Relaxed structures from a DFT study of interstitial F near the interface of amorphous HfO2 on amorphous InGa3Zn2O8

They can include metastable forms and reference structures, such as a clean host or a free molecule. Learned potentials proposed many of the starting structures, and made any amorphous part.

A periodic cell (FGa30Hf40In10O160Zn20, charge -1), relaxed in r2SCAN:
261
Lattice="11 0 0 0 11 0 0 0 25.96" pbc="T T T"
O 6.316 8.363 0.011
Ga 0.88 4.826 0.21
O 0.638 1.319 0.362
Ga 1.833 9.33 0.556
O 4.522 5.732 0.741
O 4.294 10.987 0.658
O 0.608 7.981 0.775
O 3.482 8.455 0.919
Zn 4.768 1.889 0.993
O 10.281 5.809 0.952
In 9.713 2.456 1.083
O 7.689 9.958 1.336
Zn 7.277 0.858 1.723
O 1.848 5.505 1.69
O 7.191 5.876 1.704
Zn 7.094 7.972 1.807
In 9.787 9.842 1.822
O 1.032 10.354 1.911
Ga 1.398 1.309 2.114
O 6.219 2.631 2.138
Zn 5.719 4.586 2.097
Ga 4.522 9.783 2.1
O 3.157 2.038 2.172
Ga 0.513 6.77 2.269
O 9.078 7.794 2.31
O 0.577 3.052 2.356
O 9.335 0.881 2.459
Ga 8.894 5.608 2.541
In 3.473 6.79 2.483
O 8.876 3.726 2.558
Zn 2.653 3.852 2.698
O 5.249 8.094 2.878
O 5.771 0.077 2.992
O 1.695 7.873 3.155
O 4.248 4.93 3.381
O 3.337 10.184 3.452
Zn 7.543 2.864 3.648
O 10.585 5.801 3.559
Zn 4.039 1.021 3.717
Ga 1.493 9.689 3.716
Ga 0.175 4.077 3.882
O 1.18 0.795 4.031
O 10.318 9.683 3.958
O 8.148 6.099 4.27
In 10.092 0.836 4.497
O 1.908 4.284 4.543
In 9.089 7.979 4.468
Ga 6.756 10.689 4.482
Ga 5.487 7.915 4.74
O 7.134 8.925 4.669
O 8.019 1.04 4.908
O 3.467 6.942 4.867
O 10.249 2.989 5.032
O 6.576 3.61 5.084
Ga 3.457 5.096 5.158
O 3.685 1.992 5.276
Ga 7.218 5.227 5.561
O 1.651 9.404 5.571
O 5.886 6.464 5.751
O 5.891 0.291 5.982
In 1.893 1.282 6.022
Ga 2.788 8.105 6.107
Zn 5.052 2.95 6.192
O 4.599 8.747 6.325
O 9.816 7.95 6.393
O 10.823 0.375 6.522
Zn 0.057 9.375 6.685
Ga 7.493 1.19 6.764
Ga 10.431 3.463 6.809
O 4.034 4.572 6.823
Ga 4.75 10.429 7.112
O 7.985 5.228 7.25
O 10.567 5.236 7.165
O 1.026 2.674 7.333
O 3.041 0.07 7.404
Zn 5.695 7.228 7.483
O 6.331 2.381 7.569
O 9.086 2.354 7.555
Ga 9.114 6.706 7.565
O 2.03 7.575 7.687
O 8.338 10.826 7.764
O 7.472 7.765 8.071
Ga 9.962 0.682 8.215
Zn 0.915 5.998 8.18
O 5.791 10.466 8.611
In 7.698 3.669 8.729
O 0.38 9.964 8.656
Ga 4.157 4.74 8.756
Ga 7.445 9.464 8.807
O 4.523 6.744 8.922
Ga 2.207 10.446 8.936
Zn 1.749 2.726 9.043
Zn 5.46 1.582 9.133
O 3.752 2.922 9.1
O 10.246 7.029 9.111
O 5.97 4.709 9.385
Ga 2.833 7.482 9.432
O 2.301 5.564 9.507
O 3.454 9.268 9.6
O 1.977 0.877 10.016
Ga 10.692 8.798 9.983
O 9.941 1.108 10.067
O 7.171 2.079 10.117
O 8.92 9.498 10.096
O 9.125 4.195 10.185
In 6.276 6.571 10.35
O 6.386 8.82 10.432
Ga 9.587 5.927 10.542
O 1.317 7.953 10.574
Ga 4.887 9.959 10.669
O 4.842 0.791 10.752
O 1.111 3.248 10.767
Ga 8.321 0.905 10.986
O 8.232 7.019 10.962
Zn 0.543 0.573 11.213
In 3.407 2.184 11.211
Ga 1.812 4.954 11.352
O 3.538 4.258 11.488
Ga 7.917 8.838 11.618
O 10.954 5.466 11.658
Zn 6.818 3.083 11.794
O 0.056 9.702 11.827
In 10.201 3.198 11.88
F 6.881 5.018 11.939
O 4.935 6.735 11.945
O 7.631 10.688 12.187
O 4.572 9.536 12.421
O 8.327 2.065 12.517
Ga 4.836 5.012 12.543
Ga 1.108 8.133 12.473
O 2.035 6.427 12.777
O 2.835 1.112 12.901
O 0.014 1.399 12.906
O 5.434 3.315 13.092
Zn 5.643 8.119 13.18
O 1.289 3.871 13.307
O 7.558 8.213 13.293
O 10.582 7.52 13.447
Zn 10.327 10.478 13.433
Zn 3.384 10.343 13.584
O 9.623 4.228 13.671
Hf 0.159 5.573 13.812
O 2.129 8.703 14.009
Hf 7.376 0.775 14.098
Hf 1.656 2.147 14.081
O 4.251 5.299 14.317
Zn 8.954 7.662 14.477
Hf 3.132 6.935 14.613
O 8.845 10.643 14.717
O 4.898 7.905 14.958
O 5.735 1.756 15.054
O 0.299 10.513 15.107
Hf 5.118 3.682 15.18
O 8.532 2.091 15.294
O 1.595 5.743 15.28
O 6.184 10.375 15.264
O 3.107 2.904 15.468
O 6.936 4.789 15.473
O 3.078 10.773 15.455
Hf 8.784 4.131 15.569
O 9.987 5.855 15.582
O 0.655 1.91 15.82
Hf 9.956 0.797 16.085
O 8.017 7.811 16.134
Hf 1.543 9.401 16.139
Hf 4.758 0.467 16.334
Hf 6.188 8.642 16.383
O 2.696 7.656 16.56
O 10.953 8.029 16.763
O 0.006 3.989 16.99
Hf 0.589 6.087 16.996
Hf 1.877 2.94 17.188
O 5.274 3.906 17.206
O 9.971 10.343 17.536
O 8.419 4.262 17.58
O 5.457 7.103 17.589
O 4.786 9.697 17.55
O 6.068 1.105 17.756
Hf 6.749 5.476 17.822
Hf 9.098 8.421 17.794
O 3.523 1.711 17.852
O 9.549 1.792 17.87
O 2.121 10.035 17.904
O 2.165 4.817 17.978
O 7.371 9.525 18.029
Hf 3.638 8.037 18.395
O 1.062 1.702 18.634
O 8.178 6.754 18.685
Hf 10.037 3.608 18.789
Hf 5.275 2.72 18.869
O 10.732 5.726 18.864
O 1.671 7.512 19.038
Hf 10.164 0.417 19.244
Hf 2.69 0.422 19.338
Hf 6.563 10.936 19.358
O 6.112 4.659 19.501
O 3.834 6.376 19.643
O 10.1 8.354 19.585
O 6.971 2.037 19.882
Hf 1.778 5.6 19.884
O 4.664 0.881 20.027
O 3.435 9.38 20.034
O 8.825 4.458 20.169
O 0.816 10.69 20.195
O 8.466 10.767 20.171
O 0.727 3.88 20.265
O 4.155 3.386 20.445
Hf 9.43 6.414 20.407
O 9.871 2.06 20.463
Hf 0.903 8.694 20.546
O 6.214 9.737 21.025
O 2.362 1.556 21.145
Hf 4.724 5.276 21.175
Hf 7.646 3.256 21.315
O 0.382 6.716 21.282
O 8.082 7.638 21.34
Hf 0.571 2.314 21.506
O 2.65 5.544 21.727
Hf 4.401 9.007 21.857
Hf 8.177 9.574 21.861
Hf 4.204 1.97 22.023
O 6.614 4.861 22.018
O 5.309 7.143 22.004
O 10.311 9.425 21.974
O 2.307 8.386 22.107
O 9.104 5.591 22.406
O 6.216 2.118 22.523
O 4.213 10.922 22.525
O 4.224 3.946 22.912
Hf 7.249 6.623 22.936
O 8.69 2.787 22.986
O 0.466 3.475 23.119
Hf 1.644 6.714 23.067
O 0.443 0.92 23.227
O 7.272 8.649 23.534
O 8.719 10.726 23.525
Hf 10.718 10.134 23.778
Hf 9.64 4.379 23.907
O 3.173 1.683 24.029
O 0.349 8.167 23.966
O 4.297 8.889 24.019
Hf 7.099 2.171 24.412
O 3.129 6.339 24.393
O 0.331 5.761 24.515
O 5.819 5.938 24.479
Hf 3.929 10.826 24.557
O 6.078 0.268 24.672
Hf 1.268 2.174 24.651
O 8.545 6.446 24.686
Hf 4.149 4.465 24.792
O 1.92 10.25 24.941
O 8.044 3.869 25.132
Hf 7.517 9.946 25.169
O 5.422 2.978 25.399
Hf 10.214 7.331 25.401
Hf 4.659 7.432 25.371
O 10.687 3.479 25.527
O 2.34 3.808 25.48
O 9.636 9.384 25.542
Zn 7.22 5.454 25.818
O 8.203 1.229 25.887

A periodic cell (FGa30Hf40In10O160Zn20, charge -1), relaxed in r2SCAN:
261
Lattice="11 0 0 0 11 0 0 0 25.96" pbc="T T T"
O 6.306 8.382 0.01
Ga 0.88 4.837 0.205
O 0.646 1.333 0.377
Ga 1.825 9.347 0.558
O 4.521 5.74 0.741
O 4.281 10.992 0.661
O 0.567 8.026 0.805
O 3.466 8.46 0.916
Zn 4.772 1.89 0.998
O 10.284 5.822 0.95
In 9.734 2.454 1.096
O 7.697 9.966 1.33
Zn 7.288 0.863 1.718
O 1.845 5.51 1.687
O 7.187 5.873 1.705
Zn 7.089 7.974 1.797
In 9.791 9.828 1.825
O 1.043 10.366 1.927
Ga 1.405 1.309 2.132
O 6.226 2.626 2.137
Zn 5.724 4.58 2.096
Ga 4.509 9.785 2.099
O 3.163 2.036 2.186
Ga 0.513 6.773 2.273
O 9.054 7.789 2.321
O 0.588 3.053 2.379
O 9.348 0.873 2.46
O 8.873 3.725 2.55
Ga 8.895 5.607 2.538
In 3.473 6.777 2.48
Zn 2.651 3.851 2.708
O 5.238 8.091 2.863
O 5.765 0.073 2.98
O 1.707 7.868 3.153
O 4.256 4.917 3.383
O 3.343 10.176 3.476
Zn 7.55 2.858 3.647
O 10.588 5.8 3.559
Zn 4.041 1.018 3.731
Ga 1.498 9.68 3.726
Ga 0.185 4.083 3.905
O 10.308 9.666 3.966
O 1.182 0.781 4.05
O 8.152 6.076 4.271
In 10.09 0.823 4.502
In 9.064 7.969 4.478
Ga 6.744 10.678 4.469
O 1.922 4.282 4.558
Ga 5.461 7.907 4.722
O 7.108 8.913 4.671
O 8.012 1.017 4.896
O 3.465 6.918 4.865
O 10.248 2.978 5.03
O 6.582 3.58 5.095
Ga 3.482 5.072 5.177
O 3.679 1.994 5.287
Ga 7.208 5.209 5.551
O 1.619 9.346 5.575
O 5.877 6.45 5.718
O 5.87 0.284 5.965
In 1.883 1.288 6.031
Ga 2.758 8.056 6.11
Zn 5.057 2.925 6.213
O 4.575 8.721 6.328
O 9.717 7.963 6.432
O 10.829 0.35 6.527
Zn 0.023 9.34 6.677
Ga 7.484 1.17 6.75
Ga 10.399 3.46 6.814
O 4.081 4.564 6.852
O 10.563 5.25 7.082
Ga 4.731 10.418 7.096
O 7.947 5.212 7.25
O 1.009 2.688 7.325
O 3.014 0.032 7.383
Zn 5.621 7.22 7.432
O 9.067 2.297 7.5
O 6.331 2.354 7.592
Ga 9.122 6.644 7.583
O 2.014 7.491 7.683
O 8.316 10.783 7.742
Ga 9.939 0.641 8.197
Zn 0.859 5.922 8.245
O 7.383 7.695 8.157
O 0.359 9.888 8.643
O 5.775 10.453 8.591
In 7.732 3.633 8.711
Ga 4.19 4.679 8.817
Ga 7.42 9.446 8.805
O 4.516 6.662 8.922
Ga 2.182 10.366 8.902
Zn 1.714 2.709 9.029
O 3.75 2.868 9.081
O 10.223 6.962 9.14
Zn 5.492 1.535 9.167
Ga 2.799 7.417 9.421
O 2.279 5.508 9.546
O 6.023 4.636 9.559
O 3.453 9.199 9.556
O 9.43 4.126 9.82
O 1.956 0.8 9.98
O 9.925 1.062 10.04
Ga 10.658 8.716 9.966
O 7.194 2.083 10.141
O 8.905 9.485 10.089
In 6.343 6.634 10.188
O 6.377 8.837 10.447
Ga 9.508 5.784 10.613
O 1.304 7.92 10.571
Ga 4.843 9.909 10.678
O 4.828 0.735 10.767
O 1.183 3.148 10.802
O 8.24 7.023 10.933
Ga 8.315 0.863 10.984
Zn 0.507 0.517 11.17
In 3.339 2.103 11.153
Ga 1.831 4.869 11.4
O 3.596 4.192 11.451
Ga 7.928 8.828 11.626
Zn 6.985 3.228 11.743
O 10.938 5.332 11.701
O 0.035 9.662 11.831
In 10.185 3.175 11.892
F 8.236 4.705 11.983
O 5.269 6.615 11.958
O 7.581 10.674 12.185
O 4.468 9.376 12.392
O 8.403 2.005 12.513
Ga 1.105 8.1 12.468
Ga 4.742 5.026 12.562
O 2.101 6.424 12.758
O 2.939 1.119 12.946
O 0.102 1.385 12.877
O 5.787 3.628 13.113
Zn 5.703 8.095 13.191
O 1.502 3.906 13.274
O 7.614 8.222 13.313
O 10.597 7.434 13.414
Zn 10.367 10.483 13.436
Zn 3.398 10.309 13.588
Hf 0.225 5.517 13.836
O 9.935 3.976 13.902
O 2.096 8.687 14.031
Hf 7.406 0.789 14.086
Hf 1.704 2.161 14.063
O 4.215 5.293 14.341
Zn 8.98 7.583 14.494
Hf 3.141 6.968 14.646
O 8.878 10.661 14.703
O 5.727 1.808 14.962
O 4.92 7.911 14.956
O 0.328 10.538 15.111
Hf 5.233 3.754 15.187
O 8.508 2.083 15.338
O 1.617 5.748 15.314
O 6.182 10.424 15.258
O 3.178 2.864 15.481
O 3.112 10.733 15.462
O 7.033 4.831 15.576
O 9.978 5.906 15.567
Hf 8.903 4.103 15.684
O 0.684 1.937 15.807
Hf 9.978 0.813 16.079
O 8.015 7.844 16.142
Hf 1.545 9.415 16.156
Hf 4.751 0.553 16.295
Hf 6.196 8.697 16.393
O 2.721 7.685 16.576
O 10.964 8.04 16.771
O 10.962 4.013 16.968
Hf 0.578 6.101 17.01
Hf 1.899 2.95 17.167
O 5.286 3.95 17.206
O 9.993 10.358 17.525
O 5.479 7.148 17.603
O 4.805 9.756 17.575
O 6.073 1.151 17.724
O 8.44 4.256 17.671
Hf 6.784 5.506 17.814
Hf 9.106 8.444 17.791
O 3.53 1.741 17.856
O 9.58 1.81 17.871
O 2.12 10.059 17.917
O 2.145 4.822 17.977
O 7.389 9.56 18.016
Hf 3.661 8.068 18.404
O 1.081 1.744 18.631
O 8.207 6.774 18.688
Hf 10.075 3.615 18.836
Hf 5.287 2.754 18.866
O 10.75 5.732 18.882
O 1.687 7.529 19.04
Hf 10.162 0.423 19.242
Hf 2.699 0.45 19.335
Hf 6.549 10.959 19.33
O 6.14 4.672 19.505
O 3.846 6.386 19.634
O 10.118 8.38 19.582
O 6.975 2.052 19.871
Hf 1.794 5.617 19.89
O 4.672 0.905 20.016
O 3.427 9.402 20.046
O 8.873 4.474 20.226
O 0.82 10.723 20.2
O 8.459 10.786 20.155
O 0.75 3.895 20.299
O 4.167 3.409 20.447
Hf 9.447 6.444 20.427
O 9.893 2.065 20.46
Hf 0.925 8.721 20.541
O 6.21 9.756 21
O 2.378 1.567 21.15
Hf 4.737 5.3 21.177
Hf 7.633 3.279 21.306
O 0.397 6.741 21.282
O 8.081 7.661 21.337
Hf 0.584 2.31 21.516
O 2.667 5.574 21.731
Hf 8.169 9.6 21.848
Hf 4.409 9.031 21.862
Hf 4.212 1.992 22.027
O 6.625 4.889 22.024
O 5.311 7.166 22.002
O 10.308 9.441 21.97
O 2.312 8.411 22.114
O 9.12 5.651 22.444
O 6.224 2.135 22.523
O 4.233 10.944 22.53
O 4.233 3.962 22.914
Hf 7.251 6.654 22.948
O 8.7 2.804 22.963
O 0.476 3.478 23.127
Hf 1.65 6.738 23.069
O 0.445 0.931 23.233
O 7.244 8.685 23.517
O 8.712 10.745 23.517
Hf 10.712 10.145 23.774
Hf 9.655 4.378 23.891
O 3.177 1.699 24.03
O 0.358 8.185 23.973
O 4.29 8.905 24.021
Hf 7.106 2.191 24.413
O 3.123 6.351 24.4
O 0.331 5.775 24.513
O 5.811 5.957 24.478
Hf 3.931 10.842 24.561
O 6.078 0.291 24.687
Hf 1.274 2.179 24.662
O 8.517 6.52 24.714
Hf 4.152 4.478 24.797
O 1.917 10.272 24.946
O 8.041 3.905 25.096
Hf 7.516 9.958 25.163
O 5.427 2.993 25.405
Hf 10.214 7.342 25.399
Hf 4.65 7.447 25.373
O 10.686 3.489 25.531
O 2.342 3.817 25.481
O 9.63 9.4 25.53
Zn 7.217 5.474 25.815
O 8.214 1.258 25.885

A periodic cell (FGa30Hf40In10O160Zn20, charge -1), relaxed in r2SCAN:
261
Lattice="11 0 0 0 11 0 0 0 25.96" pbc="T T T"
O 6.32 8.352 0.005
Ga 0.898 4.824 0.188
O 0.644 1.312 0.366
Ga 1.827 9.334 0.55
O 4.288 10.982 0.661
O 4.528 5.731 0.753
O 0.566 8.017 0.806
O 10.289 5.815 0.947
O 3.47 8.447 0.912
Zn 4.77 1.882 0.983
In 9.732 2.44 1.081
O 7.697 9.945 1.329
Zn 7.285 0.847 1.71
O 1.845 5.491 1.685
O 7.191 5.859 1.706
Zn 7.087 7.96 1.794
In 9.786 9.809 1.825
O 1.04 10.348 1.931
Ga 1.403 1.29 2.115
O 6.217 2.623 2.143
Zn 5.705 4.576 2.077
Ga 4.503 9.774 2.095
O 3.16 2.021 2.181
Ga 0.515 6.759 2.266
O 9.046 7.771 2.342
O 0.586 3.029 2.373
O 9.341 0.86 2.463
Ga 8.899 5.608 2.537
In 3.473 6.764 2.466
O 8.894 3.719 2.558
Zn 2.643 3.834 2.71
O 5.233 8.084 2.868
O 5.768 0.065 2.977
O 1.708 7.854 3.153
O 4.24 4.907 3.393
O 3.345 10.169 3.483
Zn 7.537 2.877 3.634
O 10.592 5.793 3.562
Zn 4.055 1.018 3.718
Ga 1.502 9.667 3.723
Ga 0.16 4.062 3.878
O 1.165 0.767 4.049
O 10.286 9.652 3.982
O 8.17 6.055 4.295
In 10.071 0.809 4.496
In 9.048 7.959 4.497
Ga 6.742 10.673 4.468
O 1.892 4.26 4.566
Ga 5.437 7.915 4.725
O 7.096 8.909 4.693
O 8.002 1.012 4.924
O 3.45 6.91 4.881
O 10.224 2.976 5.03
O 6.582 3.578 5.106
Ga 3.448 5.063 5.178
O 3.678 1.999 5.27
Ga 7.193 5.21 5.559
O 1.587 9.335 5.577
O 5.885 6.47 5.724
O 5.844 0.273 5.956
In 1.875 1.303 5.999
Ga 2.727 8.046 6.114
Zn 5.028 2.953 6.21
O 4.541 8.723 6.333
O 10.788 0.365 6.54
O 9.695 7.94 6.473
Zn 10.987 9.353 6.675
Ga 7.43 1.159 6.758
Ga 10.399 3.436 6.801
O 4.054 4.584 6.863
Ga 4.693 10.425 7.088
O 1.02 2.699 7.298
O 7.892 5.228 7.289
O 10.48 5.192 7.264
O 2.976 0.047 7.37
Zn 5.58 7.221 7.428
O 6.291 2.357 7.579
O 9.059 2.354 7.583
Ga 9.057 6.661 7.64
O 1.962 7.498 7.69
O 8.283 10.802 7.765
Ga 9.908 0.651 8.215
O 7.335 7.702 8.229
Zn 0.852 5.931 8.267
O 5.731 10.479 8.584
In 7.645 3.648 8.707
O 0.313 9.902 8.654
Ga 7.372 9.486 8.836
Ga 4.15 4.696 8.858
O 4.476 6.704 8.919
Ga 2.142 10.389 8.889
Zn 1.739 2.676 9.001
O 3.735 2.868 9.074
Zn 5.43 1.555 9.18
O 10.131 6.935 9.23
Ga 2.768 7.446 9.429
O 3.41 9.226 9.547
O 5.979 4.694 9.558
O 2.27 5.534 9.559
O 1.923 0.811 9.985
Ga 10.63 8.749 10.004
O 9.9 1.089 10.053
O 7.119 2.108 10.117
O 8.866 9.444 10.102
In 6.302 6.706 10.176
O 8.759 4.235 10.489
O 6.338 8.91 10.477
O 1.262 7.924 10.565
O 1.158 3.2 10.742
Ga 9.488 5.927 10.749
Ga 4.772 9.942 10.695
O 4.757 0.757 10.781
Ga 8.282 1.008 11.003
Zn 0.482 0.475 11.169
In 3.295 2.134 11.202
O 8.122 7.001 11.164
O 3.66 4.221 11.379
Ga 1.872 4.896 11.417
Zn 7.19 3.519 11.652
O 10.889 5.277 11.725
Ga 7.874 8.928 11.669
O 10.984 9.647 11.833
O 5.197 6.686 11.926
In 10.308 3.13 11.991
O 7.584 10.803 12.185
O 4.367 9.422 12.399
O 8.427 2.18 12.504
Ga 4.788 5.053 12.527
Ga 1.072 8.106 12.487
O 2.079 6.461 12.728
O 0.126 1.325 12.867
O 2.877 1.225 13.025
O 5.984 3.78 13.064
O 1.634 3.984 13.161
Zn 5.633 8.154 13.171
O 10.567 7.413 13.396
O 7.522 8.41 13.366
Zn 10.327 10.438 13.467
Zn 3.323 10.392 13.6
F 8.615 5.392 13.652
Hf 0.247 5.508 13.868
O 2.067 8.703 14.036
Hf 7.369 0.867 14.102
Hf 1.605 2.288 14.115
O 10.378 3.663 14.127
O 4.197 5.307 14.277
Zn 8.832 7.4 14.352
Hf 3.15 7.003 14.625
O 8.85 10.749 14.699
O 5.644 1.85 14.919
O 4.923 7.933 14.953
O 0.284 10.515 15.121
Hf 5.192 3.797 15.191
O 8.447 2.158 15.338
O 1.67 5.75 15.285
O 6.196 10.473 15.264
O 3.109 2.95 15.49
Hf 8.819 4.216 15.489
O 3.121 10.713 15.493
O 6.897 4.918 15.631
O 10.107 5.844 15.639
O 0.738 1.852 15.905
Hf 9.961 0.859 16.082
O 8.041 7.807 16.101
Hf 1.527 9.425 16.169
Hf 4.753 0.552 16.308
Hf 6.24 8.707 16.366
O 2.723 7.68 16.568
O 0.002 8.034 16.785
Hf 0.681 6.103 17.03
O 0.124 3.993 17.05
Hf 1.938 2.949 17.228
O 5.231 3.915 17.195
O 8.507 4.308 17.506
O 10.015 10.375 17.516
O 5.502 7.162 17.574
O 4.846 9.762 17.583
O 6.104 1.153 17.713
Hf 9.147 8.426 17.744
Hf 6.798 5.517 17.77
O 3.551 1.695 17.864
O 9.566 1.814 17.877
O 2.14 10.027 17.941
O 2.252 4.848 18.012
O 7.429 9.559 17.973
Hf 3.685 8.079 18.392
O 1.091 1.71 18.695
O 8.219 6.779 18.66
Hf 10.069 3.628 18.767
Hf 5.307 2.744 18.863
O 10.775 5.749 18.869
O 1.711 7.516 19.036
Hf 10.184 0.428 19.24
Hf 6.571 10.939 19.305
Hf 2.714 0.423 19.355
O 6.13 4.669 19.457
O 10.128 8.372 19.564
O 3.891 6.431 19.657
O 6.999 2.042 19.866
Hf 1.821 5.612 19.895
O 4.7 0.897 20.022
O 3.455 9.399 20.048
O 8.836 4.481 20.136
O 8.473 10.772 20.148
O 0.824 10.705 20.226
O 0.753 3.9 20.279
O 4.174 3.398 20.436
Hf 9.458 6.428 20.389
O 9.874 2.078 20.469
Hf 0.927 8.704 20.528
O 6.227 9.726 20.977
Hf 4.774 5.284 21.143
O 2.4 1.55 21.166
Hf 7.704 3.241 21.294
O 0.408 6.734 21.283
O 8.104 7.636 21.334
Hf 0.601 2.313 21.483
O 2.696 5.559 21.73
Hf 8.179 9.579 21.835
Hf 4.431 9.005 21.852
Hf 4.244 1.971 22.01
O 6.656 4.856 21.991
O 5.341 7.139 22.016
O 10.309 9.417 21.97
O 2.332 8.396 22.104
O 9.136 5.586 22.401
O 6.258 2.116 22.516
O 4.261 10.92 22.527
O 4.261 3.937 22.9
Hf 7.267 6.619 22.924
O 8.725 2.771 22.984
O 0.494 3.459 23.115
Hf 1.67 6.728 23.053
O 0.452 0.915 23.222
O 7.261 8.656 23.512
O 8.713 10.729 23.512
Hf 10.713 10.135 23.762
Hf 9.67 4.364 23.886
O 3.194 1.68 24.029
O 0.38 8.178 23.974
O 4.301 8.884 24.02
Hf 7.124 2.172 24.405
O 3.138 6.328 24.399
O 0.35 5.762 24.506
O 5.827 5.928 24.481
Hf 1.286 2.157 24.645
Hf 3.945 10.825 24.552
O 6.09 0.273 24.69
O 8.548 6.474 24.682
Hf 4.165 4.453 24.77
O 1.93 10.265 24.946
O 8.059 3.881 25.105
Hf 7.522 9.93 25.151
O 5.441 2.978 25.403
Hf 10.229 7.327 25.383
Hf 4.662 7.423 25.361
O 10.704 3.476 25.527
O 2.357 3.797 25.473
O 9.63 9.377 25.526
Zn 7.239 5.457 25.812
O 8.223 1.242 25.894
